Relaxed surfaces of Ca2PN3 (Cmc21)

Miller indices refer to the conventional cell with roughly a = 10.9 Å, b = 6.2 Å, c = 5.0 Å. A slab's termination, or an adsorbate's site, needn't be the most stable one. Unless it was free, the lattice is the bulk crystal's, which may come from another functional.

A (100) slab (8 Ca, 12 N and 4 P atoms), relaxed in r2SCAN with the first 8 atoms held:
24
Lattice="4.9669 0 0 0 6.1421 0 0 0 23.8336" pbc="T T F"
N 0.164 1.286 10.602
N 2.648 4.856 10.602
Ca 2.603 1.101 10.914
Ca 0.119 5.041 10.914
Ca 0.119 1.97 12.92
Ca 2.603 4.172 12.92
N 2.648 1.785 13.231
N 0.164 4.357 13.231
Ca 2.601 1.136 7.51
Ca 0.118 5.007 7.51
N 0.178 1.189 7.857
N 2.661 4.953 7.857
P 4.911 2.101 9.194
N 3.277 2.586 9.171
N 0.793 3.556 9.171
P 2.427 4.041 9.194
P 2.427 0.97 14.64
P 4.911 5.172 14.64
N 0.793 0.485 14.663
N 3.277 5.657 14.663
N 2.661 1.882 15.977
N 0.178 4.26 15.977
Ca 0.118 1.935 16.324
Ca 2.601 4.207 16.324

A (010) slab (16 Ca, 24 N and 8 P atoms), relaxed in r2SCAN with the first 22 atoms held:
48
Lattice="4.9669 0 0 0 10.8194 0 0 0 26.3209" pbc="T T F"
P 2.418 5.41 11.036
Ca 2.603 1.702 11.191
Ca 2.603 9.117 11.191
N 0.164 1.39 11.376
N 0.164 9.429 11.376
N 2.648 4.02 11.874
N 2.648 6.8 11.874
Ca 0.119 3.708 12.059
Ca 0.119 7.112 12.059
P 4.902 0 12.214
N 3.269 0 12.669
N 0.786 0 13.652
P 2.418 0 14.107
Ca 2.603 3.708 14.262
Ca 2.603 7.112 14.262
N 0.164 4.02 14.447
N 0.164 6.8 14.447
N 2.648 1.39 14.945
N 2.648 9.429 14.945
Ca 0.119 1.702 15.13
Ca 0.119 9.117 15.13
P 4.902 5.41 15.285
N 0.795 0 7.557
Ca 2.598 3.673 8.107
Ca 2.598 7.146 8.107
P 2.167 0 8.291
N 0.187 4.005 8.361
N 0.187 6.815 8.361
N 2.717 1.406 8.831
N 2.717 9.414 8.831
Ca 0.079 1.738 8.918
Ca 0.079 9.082 8.918
P 4.914 5.41 9.153
N 3.232 5.41 9.559
N 0.77 5.41 10.615
N 3.254 5.41 15.706
N 0.748 5.41 16.762
P 2.43 5.41 17.168
Ca 2.563 1.738 17.403
Ca 2.563 9.082 17.403
N 0.233 1.406 17.49
N 0.233 9.414 17.49
P 4.65 0 18.03
N 2.67 4.005 17.96
N 2.67 6.815 17.96
Ca 0.115 3.673 18.214
Ca 0.115 7.146 18.214
N 3.279 0 18.764
